Relaxed structures: F-43m AlP(110) on R-3 Ba2BiSbO6(10-11)

6 cells of AlP(110) on 4 of Ba2BiSbO6(10-11), with [001] along [1-321]; the film is strained by +3.8% and −4.2% in the plane and +0.8% along its normal. The learned potential PET-MAD placed the film on the substrate, for up to three pairs of terminations. DFT then relaxed up to 6 Å on each side of the interface, with the rest of the substrate held and the rest of the film rigid, and the same atoms of each slab alone.

The interface (60 Al, 32 Ba, 16 Bi, 96 O, 60 P and 16 Sb atoms), relaxed in r2SCAN+rVV10:
280
Lattice="-0.1034 10.4764 0 -12.0289 0 0 0 0 53.76" pbc="T T F"
Bi -6.147 6.919 7.439
Bi -0.132 6.919 7.439
O -6.254 4.995 8.147
O -0.24 4.995 8.147
O -9.095 10.005 8.282
O -3.081 10.005 8.282
Ba -6.364 0.249 8.479
Ba -0.35 0.249 8.479
Ba -9.217 4.643 8.453
Ba -3.203 4.643 8.453
O -10.445 7.278 8.559
O -4.431 7.278 8.559
O -10.797 2.548 8.695
O -7.651 2.531 8.72
O -4.782 2.548 8.695
O -1.637 2.531 8.72
O -7.513 7.664 8.8
O -1.498 7.664 8.8
Sb -6.208 3.444 9.648
Sb -0.194 3.444 9.648
Sb -9.233 8.643 9.602
Sb -3.219 8.643 9.602
O -10.857 9.493 10.424
O -4.843 9.493 10.424
O -7.594 4.507 10.617
O -1.58 4.507 10.617
Ba -9.244 1.593 10.698
Ba -3.23 1.593 10.698
O -10.854 4.496 10.664
O -4.84 4.496 10.664
O -7.984 9.698 10.804
O -1.97 9.698 10.804
Ba -6.153 6.922 11
Ba -0.139 6.922 11
O -9.206 7.251 11.008
O -3.192 7.251 11.008
O -6.199 2.007 11.057
O -0.185 2.007 11.057
Bi -9.161 5.166 12.128
Bi -3.146 5.166 12.128
Bi -6.248 10.425 12.121
Bi -0.234 10.425 12.121
O -9.129 3.141 13.225
O -3.114 3.141 13.225
O -6.173 8.379 13.225
O -0.159 8.379 13.225
Ba -6.153 3.431 13.371
Ba -0.139 3.431 13.371
Ba -9.212 8.67 13.371
Ba -3.198 8.67 13.371
O -10.382 0.628 13.476
O -4.368 0.628 13.476
O -7.427 5.867 13.476
O -1.412 5.867 13.476
O -7.578 0.819 13.694
O -1.563 0.819 13.694
O -10.637 6.057 13.694
O -4.622 6.057 13.694
Sb -9.125 1.696 14.604
Sb -3.111 1.696 14.604
Sb -6.17 6.934 14.604
Sb -0.155 6.934 14.604
O -10.672 2.573 15.514
O -4.658 2.573 15.514
O -7.717 7.811 15.514
O -1.702 7.811 15.514
O -7.868 2.763 15.732
O -1.853 2.763 15.732
O -10.927 8.001 15.732
O -4.912 8.001 15.732
Ba -9.142 5.198 15.837
Ba -3.127 5.198 15.837
Ba -6.186 10.437 15.837
Ba -0.172 10.437 15.837
O -9.122 0.25 15.983
O -3.107 0.25 15.983
O -6.166 5.488 15.983
O -0.152 5.488 15.983
Bi -6.118 3.452 17.077
Bi -0.103 3.452 17.077
Bi -9.177 8.69 17.077
Bi -3.162 8.69 17.077
O -6.07 1.415 18.17
O -0.055 1.415 18.17
O -9.129 6.653 18.17
O -3.114 6.653 18.17
Ba -9.108 1.705 18.317
Ba -3.094 1.705 18.317
Ba -6.153 6.944 18.317
Ba -0.139 6.944 18.317
O -10.382 4.141 18.422
O -4.368 4.141 18.422
O -7.427 9.379 18.422
O -1.412 9.379 18.422
O -7.578 4.331 18.64
O -1.563 4.331 18.64
O -10.637 9.569 18.64
O -4.622 9.569 18.64
Sb -9.125 5.208 19.55
Sb -3.111 5.208 19.55
Sb -6.17 10.446 19.55
Sb -0.155 10.446 19.55
O -7.613 0.847 20.46
O -1.599 0.847 20.46
O -10.672 6.085 20.46
O -4.658 6.085 20.46
O -10.823 1.037 20.678
O -4.809 1.037 20.678
O -7.868 6.275 20.678
O -1.854 6.275 20.678
Ba -6.083 3.472 20.782
Ba -0.068 3.472 20.782
Ba -9.142 8.71 20.782
Ba -3.127 8.71 20.782
O -9.122 3.763 20.929
O -3.107 3.763 20.929
O -6.166 9.001 20.929
O -0.152 9.001 20.929
Bi -9.098 1.717 22.029
Bi -6.123 6.987 22.025
Bi -0.087 7.009 21.967
Bi -3.094 1.753 22.094
O -6.371 4.733 23.047
O -1.379 2.664 23.079
O -10.35 7.656 23.135
O -9.268 10.227 23.088
Ba -9.114 5.205 23.216
Ba -3.022 5.259 23.157
O -4.246 7.778 23.239
Ba -0.045 0.022 23.292
O -10.624 2.708 23.307
O -0.128 5.083 23.3
O -7.665 7.847 23.409
Ba -6.069 0.013 23.573
O -1.484 8.127 23.596
O -2.931 10.372 23.601
O -4.577 2.616 23.868
O -7.381 2.284 24.206
Sb -0.106 3.45 24.434
Sb -9.202 8.682 24.408
Sb -3.096 8.64 24.643
Sb -6.08 3.654 24.699
O -4.809 5.178 25.158
O -10.755 9.386 25.314
O -0.138 1.783 25.374
Ba -12.051 7.01 25.442
O -1.72 4.168 25.462
O -7.566 4.796 25.535
O -2.744 6.835 25.533
O -4.663 9.344 25.503
O -7.885 9.593 25.479
O -10.709 4.367 25.553
O -9.285 6.937 25.567
Ba -9.497 1.304 25.708
Ba -2.771 1.462 25.737
Ba -6.313 7.365 25.7
O -2.001 9.295 26.412
O -5.551 3.115 26.574
Bi -3.319 5.159 26.635
Bi -9.174 5.242 26.782
Al -2.016 8.718 28.077
Al -5.86 3.005 28.287
P -11.887 1.943 28.483
P -7.992 1.962 28.52
P -12.012 7.322 28.532
P -4.018 7.373 28.495
P -7.957 7.365 28.603
P -3.791 1.917 28.677
Al -10.03 8.398 28.966
Al -1.817 2.986 29.145
Al -5.957 8.423 29.128
Al -9.958 3 29.172
P -5.908 4.62 30.307
P -1.954 9.848 30.376
Al -11.95 0.745 30.523
Al -7.856 5.977 30.54
Al -3.994 6.044 30.474
Al -11.983 6.105 30.529
Al -3.763 0.741 30.639
Al -7.899 0.838 30.561
P -9.951 4.809 30.605
P -1.93 4.798 30.575
P -9.99 10.008 30.622
P -5.968 10.074 30.692
Al -5.894 3.451 32.423
Al -1.949 8.654 32.443
P -11.931 2.098 32.495
P -3.888 2.131 32.542
P -7.905 2.151 32.524
Al -9.934 3.409 32.54
Al -1.897 3.418 32.535
P -7.943 7.322 32.5
P -3.951 7.328 32.484
P -11.97 7.36 32.527
Al -9.962 8.619 32.542
Al -5.954 8.617 32.564
Al -11.896 0.789 34.465
Al -7.886 0.789 34.465
Al -3.876 0.789 34.465
P -9.935 4.74 34.465
P -5.926 4.74 34.465
P -1.916 4.74 34.465
Al -11.947 6.027 34.465
Al -7.938 6.027 34.465
Al -3.928 6.027 34.465
P -9.987 9.979 34.465
P -5.978 9.979 34.465
P -1.968 9.979 34.465
P -11.915 2.121 36.412
P -7.905 2.121 36.412
P -3.895 2.121 36.412
Al -9.917 3.408 36.413
Al -5.907 3.408 36.413
Al -1.897 3.408 36.413
P -11.966 7.359 36.412
P -7.957 7.359 36.412
P -3.947 7.359 36.412
Al -9.968 8.647 36.413
Al -5.959 8.647 36.413
Al -1.949 8.647 36.413
Al -11.896 0.789 38.361
Al -7.886 0.789 38.361
Al -3.876 0.789 38.361
P -9.935 4.74 38.36
P -5.926 4.74 38.36
P -1.916 4.74 38.36
Al -11.947 6.027 38.361
Al -7.938 6.027 38.361
Al -3.928 6.027 38.361
P -9.987 9.979 38.36
P -5.978 9.979 38.36
P -1.968 9.979 38.36
P -11.915 2.121 40.308
P -7.905 2.121 40.308
P -3.895 2.121 40.308
Al -9.917 3.408 40.308
Al -5.907 3.408 40.308
Al -1.897 3.408 40.308
P -11.966 7.359 40.308
P -7.957 7.359 40.308
P -3.947 7.359 40.308
Al -9.968 8.647 40.308
Al -5.959 8.647 40.308
Al -1.949 8.647 40.308
Al -11.894 0.779 42.235
Al -7.885 0.779 42.235
Al -3.875 0.779 42.235
Al -11.946 6.017 42.235
Al -7.936 6.017 42.235
Al -3.927 6.017 42.235
P -9.936 4.72 42.275
P -5.926 4.72 42.275
P -1.917 4.72 42.275
P -9.988 9.958 42.275
P -5.978 9.958 42.275
P -1.968 9.958 42.275
P -11.917 2.124 44.19
P -7.908 2.124 44.19
P -3.898 2.124 44.19
P -11.969 7.363 44.19
P -7.959 7.363 44.19
P -3.95 7.363 44.19
Al -9.918 3.414 44.283
Al -5.908 3.414 44.283
Al -1.898 3.414 44.283
Al -9.97 8.652 44.283
Al -5.96 8.652 44.283
Al -1.95 8.652 44.283
Al -11.893 0.395 45.751
Al -7.883 0.395 45.751
Al -3.873 0.395 45.751
Al -11.944 5.633 45.751
Al -7.935 5.633 45.751
Al -3.925 5.633 45.751
P -9.938 4.586 46.333
P -5.928 4.586 46.333
P -1.918 4.586 46.333
P -9.989 9.824 46.333
P -5.98 9.824 46.333
P -1.97 9.824 46.333

The strained slab of F-43m AlP(110) alone (60 Al and 60 P atoms), relaxed in r2SCAN+rVV10:
120
Lattice="-0.1034 10.4764 0 -12.0289 0 0 0 0 32" pbc="T T F"
P -11.923 1.954 7.054
P -7.914 1.954 7.055
P -3.904 1.955 7.054
P -11.974 7.193 7.054
P -7.963 7.192 7.055
P -3.954 7.192 7.055
Al -9.921 3.003 7.638
Al -5.912 3.002 7.638
Al -1.901 3.003 7.637
Al -9.971 8.241 7.637
Al -5.961 8.241 7.638
Al -1.952 8.241 7.638
Al -11.902 0.782 9.102
Al -7.892 0.782 9.103
Al -3.881 0.783 9.102
Al -11.953 6.02 9.101
Al -7.943 6.02 9.102
Al -3.933 6.021 9.103
P -9.943 4.731 9.198
P -5.932 4.731 9.198
P -1.923 4.731 9.197
P -9.995 9.968 9.197
P -5.984 9.97 9.197
P -1.976 9.969 9.197
P -11.918 2.085 11.112
P -7.909 2.085 11.112
P -3.899 2.087 11.112
P -11.969 7.323 11.112
P -7.959 7.324 11.111
P -3.95 7.324 11.112
Al -9.919 3.383 11.152
Al -5.909 3.382 11.152
Al -1.899 3.383 11.152
Al -9.969 8.62 11.151
Al -5.959 8.621 11.152
Al -1.95 8.62 11.152
Al -11.899 0.777 13.078
Al -7.89 0.777 13.078
Al -3.88 0.777 13.078
P -9.939 4.729 13.078
P -5.93 4.729 13.078
P -1.92 4.729 13.078
Al -11.951 6.016 13.078
Al -7.942 6.016 13.078
Al -3.932 6.016 13.078
P -9.991 9.967 13.078
P -5.981 9.967 13.078
P -1.972 9.967 13.078
P -11.918 2.11 15.025
P -7.909 2.11 15.025
P -3.899 2.11 15.025
Al -9.921 3.397 15.026
Al -5.911 3.397 15.026
Al -1.901 3.397 15.026
P -11.97 7.348 15.025
P -7.961 7.348 15.025
P -3.951 7.348 15.025
Al -9.972 8.635 15.026
Al -5.963 8.635 15.026
Al -1.953 8.635 15.026
Al -11.899 0.777 16.974
Al -7.89 0.777 16.974
Al -3.88 0.777 16.974
P -9.939 4.729 16.973
P -5.93 4.729 16.973
P -1.92 4.729 16.973
Al -11.951 6.016 16.974
Al -7.942 6.016 16.974
Al -3.932 6.016 16.974
P -9.991 9.967 16.973
P -5.981 9.967 16.973
P -1.972 9.967 16.973
P -11.918 2.11 18.921
P -7.909 2.11 18.921
P -3.899 2.11 18.921
Al -9.921 3.397 18.921
Al -5.911 3.397 18.921
Al -1.901 3.397 18.921
P -11.97 7.348 18.921
P -7.961 7.348 18.921
P -3.951 7.348 18.921
Al -9.972 8.635 18.921
Al -5.963 8.635 18.921
Al -1.953 8.635 18.921
Al -11.898 0.767 20.848
Al -7.888 0.767 20.848
Al -3.879 0.767 20.848
Al -11.95 6.005 20.848
Al -7.94 6.005 20.848
Al -3.93 6.005 20.848
P -9.94 4.708 20.888
P -5.93 4.708 20.888
P -1.92 4.708 20.888
P -9.991 9.946 20.888
P -5.982 9.946 20.888
P -1.972 9.946 20.888
P -11.921 2.113 22.803
P -7.912 2.113 22.803
P -3.902 2.113 22.803
P -11.973 7.351 22.803
P -7.963 7.351 22.803
P -3.954 7.351 22.803
Al -9.922 3.402 22.896
Al -5.912 3.402 22.896
Al -1.902 3.402 22.896
Al -9.973 8.64 22.896
Al -5.964 8.64 22.896
Al -1.954 8.64 22.896
Al -11.896 0.383 24.364
Al -7.887 0.383 24.364
Al -3.877 0.383 24.364
Al -11.948 5.621 24.364
Al -7.939 5.621 24.364
Al -3.929 5.621 24.364
P -9.941 4.574 24.946
P -5.932 4.574 24.946
P -1.922 4.574 24.946
P -9.993 9.812 24.946
P -5.984 9.812 24.946
P -1.974 9.812 24.946
